Relaxed structures: Cmce LaOS(110) on R-3m Ge4As2Te7(0001)

2 cells of LaOS(110) on 6 of Ge4As2Te7(0001), with [1-10] along [10-10]; the film is strained by +4.9% and −0.8% in the plane and −1.7% along its normal. The learned potential PET-MAD placed the film on the substrate, for up to three pairs of terminations. DFT then relaxed up to 6 Å on each side of the interface, with the rest of the substrate held and the rest of the film rigid, and the same atoms of each slab alone.

The interface (12 As, 24 Ge, 28 La, 28 O, 28 S and 42 Te atoms), relaxed in r2SCAN+rVV10:
162
Lattice="0 7.1746 0 -12.4268 0 0 0 0 56" pbc="T T F"
Te -12.425 0.001 7.613
Te -8.283 0.001 7.613
Te -4.141 0.001 7.613
Te -10.354 3.588 7.613
Te -6.212 3.588 7.613
Te -2.07 3.588 7.613
As -8.284 2.392 9.15
As -4.141 2.392 9.15
As 0.001 2.392 9.15
As -10.355 5.979 9.15
As -6.213 5.979 9.15
As -2.07 5.979 9.15
Te -10.351 1.198 10.985
Te -6.209 1.198 10.985
Te -2.067 1.198 10.985
Te -12.422 4.785 10.985
Te -8.28 4.785 10.985
Te -4.138 4.785 10.985
Ge -8.285 0 12.65
Ge -4.142 0 12.65
Ge 0 0 12.65
Ge -10.356 3.587 12.65
Ge -6.213 3.587 12.65
Ge -2.071 3.587 12.65
Te -8.285 2.392 14.446
Te -4.142 2.392 14.446
Te 0 2.392 14.446
Te -10.356 5.979 14.446
Te -6.213 5.979 14.446
Te -2.071 5.979 14.446
Ge -10.356 1.196 16.159
Ge -6.213 1.196 16.159
Ge -2.071 1.196 16.159
Ge -8.285 4.783 16.159
Ge -4.142 4.783 16.159
Ge 0 4.783 16.159
Te -8.285 0 17.919
Te -4.142 0 17.919
Te 0 0 17.919
Te -10.356 3.587 17.919
Te -6.213 3.587 17.919
Te -2.071 3.587 17.919
Ge -8.285 2.392 19.68
Ge -4.142 2.392 19.68
Ge 0 2.392 19.68
Ge -10.356 5.979 19.68
Ge -6.213 5.979 19.68
Ge -2.071 5.979 19.68
Te -10.356 1.196 21.392
Te -6.213 1.196 21.392
Te -2.071 1.196 21.392
Te -8.285 4.783 21.392
Te -4.142 4.783 21.392
Te 0 4.783 21.392
Ge -8.285 0 23.188
Ge -4.142 0 23.188
Ge 0 0 23.188
Ge -10.356 3.587 23.188
Ge -6.213 3.587 23.188
Ge -2.071 3.587 23.188
Te -8.284 2.393 24.843
Te -6.258 6.008 24.847
Te -4.108 2.378 24.916
Te -0.014 2.378 24.905
Te -10.372 5.961 24.926
Te -2.033 6.028 24.853
As -10.366 1.054 26.724
As -6.219 1.069 26.725
As -2.107 1.235 26.701
As -4.101 4.704 26.698
As -8.256 4.859 26.692
As -12.42 4.823 26.765
Te -10.331 3.561 28.158
Te -6.141 3.617 28.154
Te -4.177 0.001 28.259
Te -2.178 3.634 28.328
Te -12.372 7.157 28.32
Te -8.258 7.154 28.311
S -0.755 2.547 30.887
S -7.195 2.641 30.974
La -4.857 4.82 31.108
La -11.073 4.837 31.192
O -6.274 6.319 31.776
O -0.074 6.327 31.85
O -3.474 6.34 31.878
O -9.674 6.402 31.852
S -2.367 3.025 32.16
S -8.731 3.086 32.343
La -11.104 0.901 32.632
La -4.889 0.876 32.593
La -7.968 6.02 33.387
La -1.766 6.016 33.422
S -5.587 3.692 33.718
S -11.86 3.702 33.787
O -6.429 0.469 34.334
O -9.535 0.501 34.426
O -3.337 0.519 34.412
O -0.225 0.477 34.364
S -4.087 4.364 35.032
S -10.325 4.378 35.056
La -7.991 2.117 35.238
La -1.778 2.122 35.239
La -11.095 0.034 36.182
La -4.882 0.034 36.182
S -7.199 4.974 36.394
S -0.986 4.974 36.394
O -6.433 1.668 37.011
O -0.219 1.668 37.011
O -9.543 1.698 37.07
O -3.33 1.698 37.07
S -8.775 5.568 37.684
S -2.561 5.568 37.684
La -11.095 3.334 37.898
La -4.881 3.334 37.898
La -7.988 1.239 38.84
La -1.774 1.239 38.84
S -11.884 6.177 39.056
S -5.671 6.177 39.056
O -9.541 2.902 39.727
O -6.437 2.877 39.669
O -3.327 2.902 39.727
O -0.224 2.877 39.669
S -10.306 6.773 40.341
S -4.092 6.773 40.341
La -7.988 4.54 40.556
La -1.775 4.54 40.556
La -11.095 2.445 41.497
La -4.882 2.445 41.497
S -7.199 0.211 41.709
S -0.986 0.211 41.709
O -6.433 4.079 42.326
O -0.219 4.079 42.326
O -9.543 4.109 42.385
O -3.33 4.109 42.385
S -8.775 0.804 42.999
S -2.561 0.804 42.999
La -11.095 5.745 43.213
La -4.881 5.745 43.213
La -7.979 3.653 44.145
La -1.766 3.653 44.145
S -11.899 1.394 44.31
S -5.685 1.394 44.31
O -9.533 5.304 45.042
O -6.434 5.273 44.969
O -3.32 5.304 45.042
O -0.221 5.273 44.969
S -10.389 2.09 45.612
S -4.175 2.09 45.612
La -7.99 6.944 45.959
La -1.777 6.944 45.959
La -11.07 4.891 46.772
La -4.857 4.891 46.772
S -7.338 2.698 47.094
S -1.125 2.698 47.094
O -6.276 6.602 47.504
O -0.062 6.602 47.504
O -9.705 6.674 47.554
O -3.491 6.674 47.554
La -11.112 0.987 48.165
La -4.898 0.987 48.165
S -8.92 3.108 48.443
S -2.706 3.108 48.443

The strained slab of Cmce LaOS(110) alone (28 La, 28 O and 28 S atoms), relaxed in r2SCAN+rVV10:
84
Lattice="0 7.1746 0 -12.4268 0 0 0 0 30.72" pbc="T T F"
S -7.026 2.668 6.582
S -0.814 2.668 6.582
La -11.07 4.79 6.836
La -4.856 4.79 6.836
O -9.688 6.348 7.52
O -6.262 6.288 7.468
O -3.474 6.348 7.52
O -0.049 6.288 7.467
S -8.632 3.058 7.906
S -2.418 3.058 7.906
La -11.107 0.876 8.278
La -4.893 0.876 8.278
La -7.974 6.002 9.068
La -1.76 6.002 9.068
S -11.78 3.689 9.424
S -5.567 3.689 9.424
O -6.43 0.462 10.001
O -0.216 0.462 10.001
O -9.535 0.502 10.072
O -3.321 0.502 10.072
S -10.283 4.375 10.727
S -4.069 4.375 10.727
La -7.982 2.116 10.898
La -1.768 2.116 10.898
La -11.082 0.028 11.839
La -4.868 0.028 11.839
S -7.185 4.969 12.051
S -0.972 4.969 12.051
O -9.53 1.692 12.727
O -6.419 1.663 12.668
O -3.316 1.692 12.727
O -0.206 1.663 12.668
S -8.761 5.562 13.341
S -2.548 5.562 13.341
La -11.081 3.328 13.555
La -4.868 3.328 13.555
La -7.974 1.233 14.496
La -1.76 1.233 14.496
S -11.871 6.172 14.713
S -5.657 6.172 14.713
O -6.423 2.872 15.325
O -0.21 2.872 15.325
O -9.527 2.896 15.384
O -3.313 2.896 15.384
S -10.292 6.768 15.998
S -4.079 6.768 15.998
La -7.975 4.534 16.213
La -1.761 4.534 16.213
La -11.082 2.439 17.154
La -4.868 2.439 17.154
S -7.185 0.205 17.366
S -0.972 0.205 17.366
O -9.53 4.104 18.042
O -6.419 4.074 17.983
O -3.316 4.104 18.042
O -0.206 4.074 17.983
S -8.761 0.799 18.656
S -2.548 0.799 18.656
La -11.081 5.739 18.87
La -4.868 5.739 18.87
La -7.966 3.648 19.802
La -1.752 3.648 19.802
S -11.885 1.388 19.967
S -5.672 1.388 19.967
O -6.42 5.268 20.625
O -0.207 5.268 20.625
O -9.519 5.299 20.698
O -3.306 5.299 20.698
S -10.375 2.085 21.268
S -4.162 2.085 21.268
La -7.976 6.938 21.615
La -1.763 6.938 21.615
La -11.057 4.886 22.428
La -4.843 4.886 22.428
S -7.325 2.692 22.751
S -1.111 2.692 22.751
O -6.262 6.596 23.161
O -0.049 6.596 23.161
O -9.691 6.668 23.211
O -3.478 6.668 23.211
La -11.098 0.981 23.822
La -4.885 0.981 23.822
S -8.906 3.102 24.1
S -2.693 3.102 24.1
